Relaxed structures from a DFT study of Ni on Si's site at the 90° Shockley partial in Si (Fd-3m)

They can include metastable forms and reference structures, such as a clean host or a free molecule. Learned potentials proposed many of the starting structures, and made any amorphous part.

The defect in the dipole's cell (NiSi575, charge -1, net moment 1 μB), relaxed in r2SCAN:
576
Lattice="18.8602 -18.9094 0.0129 21.0645 18.9094 -0.0214 0 0 15.3992" pbc="T T T"
Si 19.634 -16.151 0.01
Si 21.823 -15.349 0.015
Si 15.06 -13.007 0.007
Si 21.736 -12.992 0.012
Si 17.283 -12.209 0.012
Si 23.921 -12.161 0.013
Si 10.547 -9.872 0.013
Si 17.26 -9.842 0.011
Si 23.9 -9.82 0.011
Si 19.486 -9.055 0.012
Si 19.523 -6.694 0.015
Si 26.132 -6.699 0.009
Si 8.259 -5.885 0.007
Si 15.072 -5.898 0.006
Si 21.751 -5.903 0.013
Si 28.345 -5.938 0.033
Si 28.394 -3.598 0.049
Si 15.174 -3.531 0.007
Si 21.86 -3.544 0.018
Si 3.675 -2.758 0.014
Si 17.449 -2.757 0.01
Si 24.094 -2.754 0.013
Si 17.752 -0.407 0.018
Si 1.072 0.395 0.016
Si 19.995 0.395 0.002
Si 20.268 2.746 0.012
Si 27.008 2.7 -0.003
Si 33.989 2.69 -0.005
Si 7.339 2.791 0
Si 13.746 2.895 0.018
Si 29.318 3.417 0.04
Si 22.519 3.539 0.013
Si 36.203 3.536 -0.008
Si 15.957 3.605 0.01
Si 29.356 5.816 0.019
Si 16.016 5.941 0.009
Si 22.621 5.899 0.008
Si 31.601 6.634 -0.007
Si 18.228 6.71 0.005
Si 24.866 6.674 0.01
Si 24.894 9.042 0.003
Si 11.641 9.067 -0.011
Si 18.246 9.057 0.002
Si 13.843 9.841 0.015
Si 20.455 9.848 -0.003
Si 27.13 9.825 0.01
Si 13.812 12.179 0.035
Si 20.418 12.205 -0.01
Si 27.103 12.201 -0.003
Si 22.627 12.994 -0.01
Si 22.53 15.353 -0.016
Si 30.599 -2.85 0.14
Si 3.34 -0.399 0.073
Si 7.628 0.428 0.069
Si 13.354 0.612 0.266
Si 31.089 -0.6 0.671
Si 11.139 0.616 1.256
Si 33.303 -0.601 1.648
Si 11.722 -3.424 1.806
Si 10.58 2.868 1.76
Si 16.31 -16.151 1.926
Si 18.513 -15.35 1.935
Si 18.417 -12.992 1.933
Si 25.023 -12.96 1.923
Si 13.891 -12.26 1.932
Si 20.625 -12.201 1.935
Si 13.891 -9.867 1.927
Si 20.597 -9.844 1.934
Si 27.187 -9.82 1.911
Si 16.132 -9.065 1.938
Si 29.406 -9.099 1.931
Si 9.431 -9.044 1.94
Si 22.805 -9.043 1.937
Si 29.403 -6.781 1.94
Si 16.169 -6.688 1.942
Si 22.836 -6.693 1.938
Si 9.436 -6.638 1.928
Si 18.417 -5.908 1.941
Si 25.051 -5.91 1.933
Si 11.688 -5.825 1.868
Si 25.142 -3.559 1.941
Si 4.831 -3.536 1.943
Si 18.524 -3.544 1.947
Si 33.739 -2.889 1.916
Si 20.776 -2.753 1.94
Si 14.062 -2.701 1.911
Si 21.046 -0.4 1.934
Si 27.587 -0.427 1.939
Si 23.312 0.391 1.898
Si 37.669 0.394 1.871
Si 23.618 2.741 1.936
Si 4.072 2.76 1.929
Si 16.972 2.755 1.94
Si 32.72 3.376 1.92
Si 19.2 3.544 1.94
Si 25.908 3.498 1.939
Si 6.224 3.607 1.904
Si 12.714 3.73 1.923
Si 32.715 5.793 1.915
Si 19.3 5.9 1.932
Si 25.985 5.871 1.933
Si 12.735 6.038 1.931
Si 14.949 6.743 1.932
Si 21.525 6.695 1.932
Si 8.341 6.767 1.864
Si 28.266 9.027 1.936
Si 14.95 9.072 1.935
Si 21.555 9.055 1.926
Si 17.151 9.849 1.925
Si 23.781 9.844 1.926
Si 17.111 12.192 1.917
Si 23.753 12.209 1.919
Si 19.303 12.991 1.913
Si 25.977 13.007 1.922
Si 19.199 15.342 1.897
Si 21.386 16.143 1.903
Si 21.053 18.5 1.9
Si 31.594 -6.011 2.013
Si 27.357 -2.788 1.969
Si 7.055 -2.706 1.953
Si 14.537 -0.372 2.013
Si 4.473 0.413 1.993
Si 16.758 0.4 1.967
Si 30.37 2.638 2.028
Si 28.249 6.626 1.958
Si 31.571 -3.688 2.069
Si 6.788 -0.34 2.103
Si 29.785 0.335 2.342
Si 11.239 -0.341 3.466
Si 34.256 0.336 3.647
Si 9.467 3.683 3.696
Si 26.089 -9.07 3.843
Si 12.776 -9.033 3.844
Si 12.794 -6.632 3.824
Si 10.661 -2.648 3.754
Si 36.562 -0.416 3.763
Si 1.085 0.401 3.824
Si 26.514 0.368 3.834
Si 33.982 2.701 3.816
Si 13.688 2.784 3.831
Si 36.205 3.529 3.825
Si 9.45 6.007 3.766
Si 31.607 6.632 3.85
Si 18.236 9.037 3.847
Si 24.909 9.061 3.849
Si 20.444 9.837 3.85
Si 20.409 12.195 3.84
Si 27.145 12.252 3.843
Si 22.617 12.985 3.84
Si 22.512 15.342 3.83
Si 18.104 16.146 3.825
Si 19.64 -16.148 3.859
Si 21.827 -15.344 3.865
Si 15.062 -13.013 3.852
Si 21.731 -12.993 3.86
Si 17.285 -12.215 3.857
Si 23.924 -12.195 3.858
Si 10.547 -9.873 3.86
Si 17.263 -9.85 3.858
Si 23.89 -9.852 3.858
Si 19.488 -9.061 3.859
Si 19.524 -6.701 3.861
Si 26.094 -6.742 3.857
Si 28.309 -6.04 3.859
Si 15.057 -5.87 3.865
Si 21.748 -5.905 3.863
Si 8.322 -5.804 3.862
Si 28.328 -3.733 3.872
Si 34.813 -3.609 3.863
Si 15.133 -3.493 3.873
Si 21.854 -3.55 3.863
Si 8.31 -3.388 3.852
Si 3.649 -2.767 3.856
Si 24.08 -2.76 3.864
Si 17.427 -2.743 3.874
Si 3.322 -0.407 3.857
Si 17.73 -0.393 3.933
Si 24.297 -0.405 3.855
Si 13.438 0.426 3.906
Si 20.001 0.396 3.893
Si 20.275 2.748 3.866
Si 26.985 2.698 3.895
Si 7.293 2.892 3.855
Si 22.526 3.54 3.862
Si 15.906 3.554 3.861
Si 29.354 5.821 3.914
Si 15.993 5.907 3.858
Si 22.63 5.904 3.856
Si 18.21 6.686 3.855
Si 24.876 6.685 3.855
Si 11.643 6.771 3.854
Si 11.64 9.09 3.861
Si 13.858 9.813 3.873
Si 27.15 9.859 3.853
Si 13.843 12.134 3.898
Si 16.018 12.957 3.853
Si 30.464 -2.874 4.008
Si 29.322 3.424 3.977
Si 7.7 0.602 4.121
Si 29.9 -0.628 4.531
Si 9.905 0.607 5.124
Si 27.706 -0.616 5.571
Si 10.444 2.851 5.629
Si 11.713 -3.434 5.74
Si 33.426 -0.428 5.678
Si 37.697 0.395 5.684
Si 8.355 6.747 5.716
Si 21.099 18.51 5.73
Si 16.297 -16.155 5.776
Si 18.504 -15.358 5.785
Si 18.411 -12.999 5.786
Si 25.021 -12.945 5.797
Si 13.94 -12.208 5.778
Si 20.62 -12.208 5.787
Si 20.588 -9.852 5.788
Si 13.916 -9.831 5.768
Si 27.194 -9.829 5.763
Si 22.796 -9.06 5.783
Si 29.4 -9.066 5.796
Si 9.43 -9.048 5.787
Si 16.152 -9.048 5.781
Si 16.185 -6.68 5.78
Si 22.82 -6.713 5.789
Si 29.398 -6.744 5.805
Si 9.434 -6.646 5.784
Si 31.605 -6.008 5.83
Si 18.43 -5.905 5.786
Si 25.031 -5.943 5.784
Si 11.683 -5.832 5.763
Si 4.813 -3.55 5.775
Si 25.095 -3.608 5.793
Si 18.54 -3.546 5.788
Si 27.305 -2.901 5.784
Si 20.79 -2.751 5.792
Si 33.702 -2.794 5.766
Si 7.024 -2.709 5.768
Si 14.023 -2.695 5.822
Si 21.078 -0.401 5.811
Si 4.305 0.405 5.814
Si 23.319 0.4 5.808
Si 4.073 2.771 5.779
Si 16.959 2.751 5.791
Si 23.609 2.751 5.796
Si 19.195 3.537 5.788
Si 25.884 3.522 5.803
Si 32.859 3.506 5.776
Si 6.232 3.629 5.799
Si 12.659 3.584 5.758
Si 12.703 5.929 5.766
Si 19.297 5.897 5.782
Si 25.976 5.89 5.789
Si 32.784 5.879 5.769
Si 14.917 6.694 5.785
Si 21.525 6.687 5.782
Si 28.231 6.664 5.811
Si 14.937 9.033 5.796
Si 21.554 9.048 5.775
Si 28.258 9.049 5.785
Si 17.145 9.815 5.773
Si 23.779 9.834 5.775
Si 17.12 12.157 5.763
Si 23.747 12.2 5.766
Si 19.304 12.987 5.764
Si 25.969 12.994 5.766
Si 19.212 15.345 5.754
Si 21.4 16.146 5.757
Si 31.579 -3.689 5.874
Si 6.518 -0.374 5.879
Si 16.602 0.407 5.859
Si 30.636 2.679 5.879
Si 14.276 -0.334 5.953
Si 31.249 0.373 6.13
Si 9.811 -0.373 7.31
Si 10.408 -2.681 7.596
Si 36.727 -0.409 7.642
Si 26.82 0.321 7.607
Si 34.523 0.373 7.571
Si 9.463 3.677 7.589
Si 9.441 6 7.644
Si 19.634 -16.15 7.713
Si 21.823 -15.349 7.716
Si 15.072 -12.996 7.709
Si 21.736 -12.991 7.713
Si 17.292 -12.202 7.713
Si 23.921 -12.161 7.713
Si 10.55 -9.867 7.713
Si 17.265 -9.836 7.712
Si 23.9 -9.819 7.712
Si 12.786 -9.053 7.695
Si 19.491 -9.05 7.713
Si 26.107 -9.036 7.689
Si 12.817 -6.667 7.675
Si 19.526 -6.689 7.716
Si 26.133 -6.697 7.708
Si 8.258 -5.884 7.707
Si 15.075 -5.895 7.708
Si 21.755 -5.899 7.717
Si 28.345 -5.93 7.727
Si 28.396 -3.588 7.739
Si 34.806 -3.633 7.667
Si 8.183 -3.51 7.696
Si 15.176 -3.529 7.709
Si 21.866 -3.538 7.721
Si 3.675 -2.757 7.715
Si 17.452 -2.755 7.715
Si 24.101 -2.749 7.718
Si 17.76 -0.406 7.729
Si 24.49 -0.409 7.673
Si 1.069 0.395 7.724
Si 20.007 0.394 7.724
Si 20.27 2.746 7.718
Si 27.043 2.686 7.685
Si 34.017 2.706 7.703
Si 7.337 2.791 7.7
Si 13.745 2.894 7.72
Si 22.522 3.537 7.723
Si 36.223 3.548 7.694
Si 15.955 3.606 7.712
Si 29.366 5.82 7.718
Si 16.016 5.941 7.712
Si 22.622 5.898 7.712
Si 31.611 6.642 7.695
Si 11.645 6.745 7.686
Si 18.227 6.71 7.706
Si 24.867 6.673 7.716
Si 24.893 9.042 7.705
Si 11.642 9.069 7.696
Si 18.247 9.057 7.704
Si 13.85 9.826 7.72
Si 20.455 9.849 7.699
Si 27.128 9.829 7.712
Si 13.827 12.158 7.748
Si 20.418 12.206 7.692
Si 27.101 12.205 7.697
Si 16.02 12.941 7.677
Si 22.627 12.996 7.692
Si 22.531 15.355 7.687
Si 18.101 16.135 7.674
Si 30.614 -2.866 7.832
Si 3.338 -0.398 7.777
Si 7.624 0.428 7.768
Si 29.352 3.422 7.752
Si 13.352 0.612 7.967
Si 31.155 -0.615 8.282
Si 11.136 0.616 8.955
Si 33.34 -0.614 9.314
Si 11.722 -3.424 9.506
Si 10.578 2.867 9.461
Si 16.314 -16.15 9.636
Si 18.516 -15.348 9.64
Si 18.419 -12.991 9.637
Si 25.024 -12.957 9.624
Si 13.897 -12.253 9.632
Si 20.627 -12.198 9.637
Si 13.897 -9.861 9.627
Si 20.6 -9.842 9.635
Si 27.189 -9.813 9.612
Si 16.136 -9.06 9.639
Si 29.404 -9.082 9.632
Si 9.432 -9.043 9.64
Si 22.808 -9.04 9.638
Si 29.402 -6.759 9.645
Si 16.174 -6.684 9.643
Si 22.844 -6.69 9.64
Si 9.436 -6.638 9.627
Si 18.422 -5.904 9.643
Si 25.058 -5.904 9.634
Si 11.688 -5.824 9.568
Si 25.159 -3.554 9.641
Si 4.83 -3.535 9.645
Si 18.533 -3.54 9.65
Si 33.739 -2.903 9.604
Si 14.061 -2.701 9.611
Si 20.789 -2.75 9.647
Si 21.096 -0.4 9.644
Si 27.73 -0.446 9.639
Si 23.39 0.38 9.62
Si 37.682 0.397 9.611
Si 23.642 2.734 9.636
Si 4.072 2.762 9.631
Si 16.971 2.756 9.642
Si 32.732 3.389 9.618
Si 19.199 3.545 9.641
Si 25.934 3.478 9.637
Si 6.224 3.609 9.604
Si 12.712 3.731 9.623
Si 32.726 5.8 9.614
Si 19.299 5.901 9.633
Si 25.996 5.858 9.63
Si 12.734 6.038 9.633
Si 14.949 6.742 9.637
Si 21.524 6.695 9.633
Si 8.341 6.772 9.565
Si 28.267 9.027 9.633
Si 14.95 9.07 9.645
Si 21.555 9.056 9.627
Si 17.151 9.849 9.627
Si 23.781 9.845 9.627
Si 17.112 12.192 9.62
Si 23.753 12.21 9.621
Si 19.304 12.99 9.617
Si 25.977 13.008 9.623
Si 19.202 15.341 9.605
Si 21.388 16.144 9.609
Si 21.061 18.502 9.622
Si 31.596 -6 9.704
Si 27.373 -2.781 9.667
Si 7.055 -2.706 9.654
Si 14.535 -0.373 9.713
Si 4.472 0.414 9.697
Si 16.754 0.401 9.67
Si 30.415 2.602 9.717
Si 28.255 6.629 9.654
Si 31.561 -3.677 9.791
Si 6.787 -0.339 9.804
Si 29.969 0.252 10.05
Si 11.236 -0.342 11.164
Si 34.18 0.312 11.368
Si 9.467 3.685 11.395
Si 12.777 -9.033 11.544
Si 26.099 -9.048 11.543
Si 12.795 -6.633 11.524
Si 10.66 -2.649 11.454
Si 36.517 -0.421 11.478
Si 1.091 0.403 11.539
Si 33.965 2.686 11.52
Si 13.687 2.783 11.53
Si 36.19 3.52 11.529
Si 9.45 6.01 11.465
Si 31.608 6.633 11.546
Si 24.881 6.679 11.549
Si 18.235 9.04 11.549
Si 24.912 9.056 11.546
Si 20.409 12.195 11.543
Si 27.146 12.25 11.543
Si 22.616 12.985 11.542
Si 22.512 15.342 11.534
Si 18.093 16.146 11.527
Si 19.642 -16.146 11.564
Si 21.829 -15.34 11.567
Si 15.055 -13.02 11.554
Si 21.735 -12.988 11.562
Si 17.28 -12.219 11.559
Si 23.928 -12.186 11.558
Si 10.55 -9.874 11.56
Si 17.262 -9.852 11.559
Si 23.9 -9.84 11.559
Si 19.488 -9.061 11.56
Si 19.53 -6.7 11.562
Si 26.118 -6.714 11.558
Si 28.328 -5.976 11.563
Si 15.057 -5.87 11.565
Si 21.756 -5.902 11.564
Si 8.322 -5.805 11.561
Si 28.394 -3.65 11.578
Si 34.803 -3.61 11.561
Si 15.134 -3.493 11.573
Si 21.874 -3.546 11.566
Si 8.31 -3.389 11.552
Si 3.649 -2.767 11.56
Si 24.108 -2.757 11.57
Si 17.429 -2.743 11.573
Si 30.495 -2.663 11.648
Si 3.325 -0.406 11.566
Si 17.735 -0.394 11.628
Si 24.419 -0.413 11.577
Si 26.7 0.336 11.585
Si 13.434 0.426 11.604
Si 20.01 0.394 11.584
Si 20.281 2.747 11.562
Si 27.026 2.687 11.593
Si 7.294 2.893 11.555
Si 22.534 3.536 11.555
Si 15.904 3.555 11.561
Si 29.364 5.813 11.599
Si 15.993 5.908 11.56
Si 22.633 5.901 11.552
Si 18.209 6.689 11.555
Si 11.642 6.776 11.553
Si 11.636 9.096 11.56
Si 13.852 9.826 11.575
Si 20.444 9.838 11.55
Si 27.152 9.857 11.552
Si 13.829 12.151 11.601
Si 16.011 12.958 11.553
Si 29.342 3.415 11.652
Si 7.702 0.603 11.821
Ni 29.728 -0.574 12.152
Si 9.907 0.608 12.824
Si 10.445 2.852 13.328
Si 11.712 -3.435 13.439
Si 27.872 -0.561 13.447
Si 33.22 -0.472 13.36
Si 37.669 0.389 13.385
Si 8.355 6.752 13.415
Si 21.082 18.508 13.433
Si 16.288 -16.16 13.476
Si 18.497 -15.36 13.485
Si 18.409 -13 13.486
Si 25.022 -12.943 13.496
Si 13.92 -12.226 13.478
Si 20.619 -12.207 13.487
Si 20.591 -9.85 13.487
Si 13.908 -9.845 13.467
Si 27.195 -9.824 13.461
Si 9.43 -9.051 13.485
Si 16.145 -9.056 13.48
Si 22.8 -9.053 13.483
Si 29.398 -9.057 13.493
Si 16.182 -6.686 13.479
Si 22.833 -6.705 13.489
Si 29.393 -6.734 13.5
Si 9.434 -6.648 13.483
Si 31.583 -5.959 13.521
Si 18.428 -5.908 13.484
Si 25.045 -5.926 13.485
Si 11.682 -5.833 13.462
Si 4.815 -3.552 13.475
Si 25.135 -3.587 13.499
Si 31.529 -3.624 13.524
Si 18.541 -3.548 13.484
Si 20.793 -2.752 13.487
Si 27.348 -2.845 13.501
Si 33.678 -2.801 13.461
Si 7.025 -2.709 13.468
Si 14.022 -2.696 13.52
Si 21.088 -0.403 13.496
Si 4.314 0.407 13.516
Si 23.334 0.395 13.481
Si 16.959 2.75 13.488
Si 23.615 2.747 13.488
Si 4.077 2.772 13.479
Si 19.195 3.538 13.482
Si 25.889 3.519 13.486
Si 32.814 3.464 13.475
Si 6.234 3.631 13.499
Si 12.659 3.585 13.456
Si 12.703 5.93 13.463
Si 19.298 5.897 13.479
Si 25.978 5.886 13.483
Si 32.761 5.85 13.467
Si 14.915 6.699 13.485
Si 21.526 6.686 13.477
Si 28.235 6.654 13.5
Si 14.933 9.04 13.495
Si 21.555 9.047 13.473
Si 28.26 9.042 13.483
Si 17.141 9.819 13.474
Si 23.781 9.832 13.471
Si 17.113 12.161 13.465
Si 23.748 12.197 13.464
Si 19.299 12.988 13.464
Si 25.97 12.992 13.466
Si 19.203 15.345 13.453
Si 21.393 16.146 13.458
Si 6.524 -0.374 13.58
Si 14.273 -0.334 13.649
Si 16.598 0.406 13.551
Si 30.575 2.615 13.566
Si 30.925 0.246 13.819
Si 9.814 -0.373 15.01
Si 34.408 0.346 15.228
Si 10.409 -2.682 15.296
Si 36.65 -0.415 15.318
Si 26.735 0.344 15.319
Si 9.464 3.677 15.288
Si 9.441 6 15.342
Si 12.782 -9.057 15.394
Si 26.107 -9.038 15.389
Si 12.815 -6.67 15.373
Si 34.787 -3.629 15.366
Si 8.185 -3.511 15.395
Si 24.435 -0.411 15.379
Si 11.646 6.744 15.383
Si 16.011 12.946 15.379
Si 18.084 16.136 15.37
